Relaxed surfaces of NiPt3 (P63/mmc)

Miller indices refer to the conventional cell with roughly a = 2.7 Å, c = 18.1 Å. A slab's termination, or an adsorbate's site, needn't be the most stable one. Unless it was free, the lattice is the bulk crystal's, which may come from another functional.

A (0001) slab (4 Ni and 12 Pt atoms, net moment 7.3 μB), relaxed in r2SCAN with the first 12 atoms held:
16
Lattice="2.7393 0 0 -1.3697 2.3723 0 0 0 47.4748" pbc="T T F"
Pt 0 1.582 11.233
Pt 0 0 13.621
Pt 1.37 0.791 16.008
Ni 0 0 18.098
Pt 1.37 0.791 20.131
Pt 0 0 22.535
Pt 0 1.582 24.939
Ni 0 0 26.972
Pt 0 1.582 29.063
Pt 0 0 31.45
Pt 1.37 0.791 33.837
Ni 0 0 35.928
Pt 0 1.582 7.127
Ni 0 0 9.196
Pt 1.37 0.791 37.944
Pt 0 0 40.352

A (0001) slab with H2O added as an adsorbate (2 H, 16 Ni, 1 O and 48 Pt atoms, net moment 30 μB), relaxed in r2SCAN with the first 56 atoms held:
67
Lattice="5.4787 0 0 -2.7393 4.7447 0 0 0 47.4748" pbc="T T F"
Pt 0 1.582 5.877
Pt 2.739 1.582 5.877
Pt -1.37 3.954 5.877
Pt 1.37 3.954 5.877
Ni 0 0 7.946
Ni 2.739 0 7.946
Ni -1.37 2.372 7.946
Ni 1.37 2.372 7.946
Pt 0 1.582 9.983
Pt 2.739 1.582 9.983
Pt -1.37 3.954 9.983
Pt 1.37 3.954 9.983
Pt 0 0 12.371
Pt 2.739 0 12.371
Pt -1.37 2.372 12.371
Pt 1.37 2.372 12.371
Pt 1.37 0.791 14.758
Pt 4.109 0.791 14.758
Pt 0 3.163 14.758
Pt 2.739 3.163 14.758
Ni 0 0 16.848
Ni 2.739 0 16.848
Ni -1.37 2.372 16.848
Ni 1.37 2.372 16.848
Pt 1.37 0.791 18.881
Pt 4.109 0.791 18.881
Pt 0 3.163 18.881
Pt 2.739 3.163 18.881
Pt 0 0 21.285
Pt 2.739 0 21.285
Pt -1.37 2.372 21.285
Pt 1.37 2.372 21.285
Pt 0 1.582 23.689
Pt 2.739 1.582 23.689
Pt -1.37 3.954 23.689
Pt 1.37 3.954 23.689
Ni 0 0 25.722
Ni 2.739 0 25.722
Ni -1.37 2.372 25.722
Ni 1.37 2.372 25.722
Pt 0 1.582 27.813
Pt 2.739 1.582 27.813
Pt -1.37 3.954 27.813
Pt 1.37 3.954 27.813
Pt 0 0 30.2
Pt 2.739 0 30.2
Pt -1.37 2.372 30.2
Pt 1.37 2.372 30.2
Pt 1.37 0.791 32.587
Pt 4.109 0.791 32.587
Pt 0 3.163 32.587
Pt 2.739 3.163 32.587
Ni 0 0 34.678
Ni 2.739 0 34.678
Ni -1.37 2.372 34.678
Ni 1.37 2.372 34.678
Pt 1.371 0.792 36.69
Pt 4.109 0.79 36.688
Pt -0.002 3.163 36.69
Pt 2.739 3.163 36.689
Pt -0.015 1.577 39.085
Pt 2.717 1.575 39.082
Pt -1.384 3.949 39.09
Pt 1.353 3.948 39.089
H 3.693 1.01 41.614
O 2.957 1.635 41.641
H 3.386 2.501 41.598

A (0001) slab with H2O added as an adsorbate (2 H, 16 Ni, 1 O and 48 Pt atoms, net moment 30.2 μB), relaxed in r2SCAN with the first 56 atoms held:
67
Lattice="5.4787 0 0 -2.7393 4.7447 0 0 0 47.4748" pbc="T T F"
Pt 0 0 5.873
Pt 2.739 0 5.873
Pt -1.37 2.372 5.873
Pt 1.37 2.372 5.873
Pt 1.37 0.791 8.281
Pt 4.109 0.791 8.281
Pt 0 3.163 8.281
Pt 2.739 3.163 8.281
Ni 0 0 10.297
Ni 2.739 0 10.297
Ni -1.37 2.372 10.297
Ni 1.37 2.372 10.297
Pt 1.37 0.791 12.387
Pt 4.109 0.791 12.387
Pt 0 3.163 12.387
Pt 2.739 3.163 12.387
Pt 0 0 14.775
Pt 2.739 0 14.775
Pt -1.37 2.372 14.775
Pt 1.37 2.372 14.775
Pt 0 1.582 17.162
Pt 2.739 1.582 17.162
Pt -1.37 3.954 17.162
Pt 1.37 3.954 17.162
Ni 0 0 19.252
Ni 2.739 0 19.252
Ni -1.37 2.372 19.252
Ni 1.37 2.372 19.252
Pt 0 1.582 21.285
Pt 2.739 1.582 21.285
Pt -1.37 3.954 21.285
Pt 1.37 3.954 21.285
Pt 0 0 23.689
Pt 2.739 0 23.689
Pt -1.37 2.372 23.689
Pt 1.37 2.372 23.689
Pt 1.37 0.791 26.093
Pt 4.109 0.791 26.093
Pt 0 3.163 26.093
Pt 2.739 3.163 26.093
Ni 0 0 28.127
Ni 2.739 0 28.127
Ni -1.37 2.372 28.127
Ni 1.37 2.372 28.127
Pt 1.37 0.791 30.217
Pt 4.109 0.791 30.217
Pt 0 3.163 30.217
Pt 2.739 3.163 30.217
Pt 0 0 32.604
Pt 2.739 0 32.604
Pt -1.37 2.372 32.604
Pt 1.37 2.372 32.604
Pt 0 1.582 34.991
Pt 2.739 1.582 34.991
Pt -1.37 3.954 34.991
Pt 1.37 3.954 34.991
Ni 0 0.023 37.023
Ni 2.739 0.004 37.017
Ni -1.347 2.359 37.022
Ni 1.347 2.359 37.022
Pt 0 1.599 39.126
Pt 2.739 1.594 39.102
Pt -1.37 3.965 39.102
Pt 1.37 3.965 39.102
H 0.759 0.721 41.769
H 4.719 0.721 41.769
O 0 1.311 41.84

A (0001) slab (16 Ni and 48 Pt atoms, net moment 30.1 μB), relaxed in r2SCAN with the first 56 atoms held:
64
Lattice="5.4787 0 0 -2.7393 4.7447 0 0 0 47.4748" pbc="T T F"
Pt 0 1.582 5.877
Pt 2.739 1.582 5.877
Pt -1.37 3.954 5.877
Pt 1.37 3.954 5.877
Ni 0 0 7.946
Ni 2.739 0 7.946
Ni -1.37 2.372 7.946
Ni 1.37 2.372 7.946
Pt 0 1.582 9.983
Pt 2.739 1.582 9.983
Pt -1.37 3.954 9.983
Pt 1.37 3.954 9.983
Pt 0 0 12.371
Pt 2.739 0 12.371
Pt -1.37 2.372 12.371
Pt 1.37 2.372 12.371
Pt 1.37 0.791 14.758
Pt 4.109 0.791 14.758
Pt 0 3.163 14.758
Pt 2.739 3.163 14.758
Ni 0 0 16.848
Ni 2.739 0 16.848
Ni -1.37 2.372 16.848
Ni 1.37 2.372 16.848
Pt 1.37 0.791 18.881
Pt 4.109 0.791 18.881
Pt 0 3.163 18.881
Pt 2.739 3.163 18.881
Pt 0 0 21.285
Pt 2.739 0 21.285
Pt -1.37 2.372 21.285
Pt 1.37 2.372 21.285
Pt 0 1.582 23.689
Pt 2.739 1.582 23.689
Pt -1.37 3.954 23.689
Pt 1.37 3.954 23.689
Ni 0 0 25.722
Ni 2.739 0 25.722
Ni -1.37 2.372 25.722
Ni 1.37 2.372 25.722
Pt 0 1.582 27.813
Pt 2.739 1.582 27.813
Pt -1.37 3.954 27.813
Pt 1.37 3.954 27.813
Pt 0 0 30.2
Pt 2.739 0 30.2
Pt -1.37 2.372 30.2
Pt 1.37 2.372 30.2
Pt 1.37 0.791 32.587
Pt 4.109 0.791 32.587
Pt 0 3.163 32.587
Pt 2.739 3.163 32.587
Ni 0 0 34.678
Ni 2.739 0 34.678
Ni -1.37 2.372 34.678
Ni 1.37 2.372 34.678
Pt 1.37 0.791 36.687
Pt 4.109 0.791 36.688
Pt 0 3.163 36.686
Pt 2.739 3.163 36.687
Pt -0.008 1.579 39.083
Pt 2.729 1.578 39.083
Pt -1.379 3.951 39.082
Pt 1.36 3.95 39.083

A (0001) slab with NH3 added as an adsorbate (3 H, 1 N, 16 Ni and 48 Pt atoms, net moment 29.7 μB), relaxed in r2SCAN with the first 56 atoms held:
68
Lattice="5.4787 0 0 -2.7393 4.7447 0 0 0 47.4748" pbc="T T F"
Pt 0 1.582 5.877
Pt 2.739 1.582 5.877
Pt -1.37 3.954 5.877
Pt 1.37 3.954 5.877
Ni 0 0 7.946
Ni 2.739 0 7.946
Ni -1.37 2.372 7.946
Ni 1.37 2.372 7.946
Pt 0 1.582 9.983
Pt 2.739 1.582 9.983
Pt -1.37 3.954 9.983
Pt 1.37 3.954 9.983
Pt 0 0 12.371
Pt 2.739 0 12.371
Pt -1.37 2.372 12.371
Pt 1.37 2.372 12.371
Pt 1.37 0.791 14.758
Pt 4.109 0.791 14.758
Pt 0 3.163 14.758
Pt 2.739 3.163 14.758
Ni 0 0 16.848
Ni 2.739 0 16.848
Ni -1.37 2.372 16.848
Ni 1.37 2.372 16.848
Pt 1.37 0.791 18.881
Pt 4.109 0.791 18.881
Pt 0 3.163 18.881
Pt 2.739 3.163 18.881
Pt 0 0 21.285
Pt 2.739 0 21.285
Pt -1.37 2.372 21.285
Pt 1.37 2.372 21.285
Pt 0 1.582 23.689
Pt 2.739 1.582 23.689
Pt -1.37 3.954 23.689
Pt 1.37 3.954 23.689
Ni 0 0 25.722
Ni 2.739 0 25.722
Ni -1.37 2.372 25.722
Ni 1.37 2.372 25.722
Pt 0 1.582 27.813
Pt 2.739 1.582 27.813
Pt -1.37 3.954 27.813
Pt 1.37 3.954 27.813
Pt 0 0 30.2
Pt 2.739 0 30.2
Pt -1.37 2.372 30.2
Pt 1.37 2.372 30.2
Pt 1.37 0.791 32.587
Pt 4.109 0.791 32.587
Pt 0 3.163 32.587
Pt 2.739 3.163 32.587
Ni 0 0 34.678
Ni 2.739 0 34.678
Ni -1.37 2.372 34.678
Ni 1.37 2.372 34.678
Pt 1.369 0.79 36.696
Pt 4.11 0.79 36.696
Pt 0 3.161 36.698
Pt 2.739 3.162 36.696
Pt 0 1.58 39.099
Pt 2.739 1.582 39.105
Pt -1.371 3.952 39.105
Pt 1.371 3.952 39.105
N 0 1.574 41.254
H 0.838 1.091 41.555
H 4.641 1.091 41.555
H 0 2.541 41.557
